Relaxed surfaces of BiNbO4 (P-1)

Miller indices refer to the conventional cell with roughly a = 5.5 Å, b = 7.6 Å, c = 7.9 Å, alpha = 77.4°, beta = 89.9°, gamma = 87.2°. A slab's termination, or an adsorbate's site, needn't be the most stable one. Unless it was free, the lattice is the bulk crystal's, which may come from another functional.

A (001) slab (8 Bi, 8 Nb and 32 O atoms), relaxed in r2SCAN+rVV10:
48
Lattice="5.5323 0 0 -0.382 7.6053 0 0 0 31.0522" pbc="T T F"
O 1.709 5.819 7.276
Bi 1.281 2.001 8.627
O -0.15 7.593 8.752
Nb 1.315 6.206 8.893
O 2.701 0.454 9.106
O 0.094 4.713 9.278
O 3.049 5.619 9.822
O 5.222 2.281 10.088
O 2.578 2.959 10.071
Nb 4.096 4.059 10.263
Bi 4.383 0.229 10.45
O 0.738 6.675 11.261
O 4.343 4.264 12.051
O 3.018 0.673 12.652
Bi 1.184 3.195 12.674
O 0.361 1.22 12.991
Nb 1.132 7.131 12.958
O 2.18 5.493 13.398
O 4.963 6.388 13.864
O 2.753 3.038 14.161
Nb 3.896 4.878 14.163
O -0.168 3.541 14.354
Bi 4.121 1.335 14.467
O 2.075 0.032 15.097
O 3.535 5.04 15.955
Bi 1.49 3.736 16.585
O 0.246 1.531 16.698
Nb 1.715 0.193 16.889
O 2.857 2.034 16.891
O 0.266 6.289 17.188
O 3.049 7.184 17.655
O 5.249 3.852 18.061
Nb 4.096 5.545 18.094
Bi 4.427 1.877 18.378
O 2.592 4.399 18.4
O 1.268 0.807 19.002
O 4.491 6.002 19.791
Bi 1.228 4.843 20.602
Nb 1.515 1.012 20.79
O 3.033 2.113 20.982
O 0.389 2.79 20.964
O 2.179 7.058 21.23
O -0.015 0.358 21.775
O 2.909 4.618 21.946
Nb 3.914 6.471 22.159
O -0.153 5.084 22.3
Bi 4.329 3.07 22.426
O 3.52 6.858 23.776

A (102) slab (16 Bi, 16 Nb and 64 O atoms), relaxed in r2SCAN+rVV10:
96
Lattice="7.6149 0 0 1.132 13.5674 0 0 0 27.0703" pbc="T T F"
O 5.25 1.066 7.079
O 2.89 5.632 7.324
O 6.682 7.764 7.995
O 3.953 8.725 7.967
O 2.279 11.082 8.019
O 2.717 0.175 8.373
Nb 4.498 1.608 8.545
O 3.285 3.08 8.559
Bi 1.884 9.032 8.627
O 0.841 3.987 8.788
Bi 6.933 5.641 8.752
Nb 5.568 9.007 8.788
Bi 0.44 1.947 8.854
Nb 2.713 4.95 8.886
O 5.027 11.072 8.905
Bi 7.242 12.058 8.995
Nb 3.393 12.143 9.125
O 6.048 2.609 9.287
O 7.384 9.959 9.365
O 1.291 6.36 9.526
O 1.556 12.817 9.828
O 4.897 0.275 9.869
O 4.205 5.749 9.88
O 5.3 8.284 10.455
O 2.726 9.874 10.461
O 6.623 5.725 10.858
O 0.832 1.768 10.953
O 3.903 12.529 11.057
O 2.399 4.104 11.165
O 6.924 12.037 11.258
Nb 4.838 6.464 11.619
Bi 1.004 6.184 11.835
O 0.811 8.352 11.808
Nb 5.461 13.325 11.793
O 3.605 1.625 11.959
Bi 5.878 2.968 11.988
O 3.188 7.408 12.018
Bi 6.629 9.526 12.035
Bi 1.323 13.051 12.032
Nb 1.983 2.721 12.233
Nb 2.598 9.321 12.258
O 6.074 0.837 12.444
O 7.808 3.59 12.821
O 4.644 5.033 12.772
O 5.965 7.499 12.811
O 1.393 10.7 12.887
O 4.168 10.039 13.078
O 5.341 12.603 13.504
O 1.442 1.034 13.566
O 2.614 3.597 13.992
O 5.39 2.936 14.184
O 6.589 10.046 14.25
O 0.818 6.138 14.259
O 2.139 8.603 14.298
O 8.323 12.799 14.626
Nb 4.185 4.316 14.813
Nb 4.799 10.915 14.837
Bi 5.46 0.585 15.039
Bi 7.768 4.11 15.035
O 3.595 6.228 15.052
Bi 0.905 10.668 15.082
O 3.177 12.012 15.112
Bi 5.779 7.452 15.235
Nb 1.321 0.311 15.278
O 5.971 5.284 15.263
Nb 1.944 7.173 15.451
O 7.473 1.599 15.812
O 4.383 9.532 15.905
O 2.879 1.107 16.013
O 5.951 11.868 16.117
O 7.774 7.911 16.212
O 4.056 3.762 16.609
O 1.483 5.353 16.616
O 5.227 0.819 17.242
O 2.577 7.887 17.19
O 1.885 13.361 17.201
O 5.491 7.276 17.544
O 7.013 3.678 17.705
O 8.349 11.028 17.783
Nb 3.389 1.494 17.946
Bi 7.156 1.578 18.075
O 1.756 2.564 18.165
Nb 4.07 8.686 18.184
Bi 6.342 11.689 18.216
Nb 1.214 4.629 18.283
Bi 7.465 7.996 18.319
O 5.941 9.65 18.282
Bi 4.899 4.604 18.444
O 3.498 10.556 18.511
Nb 2.284 12.029 18.525
O 4.065 13.462 18.697
O 4.503 2.554 19.051
O 2.829 4.912 19.103
O 7.715 5.872 19.076
O 3.893 8.004 19.747
O 1.532 12.57 19.991
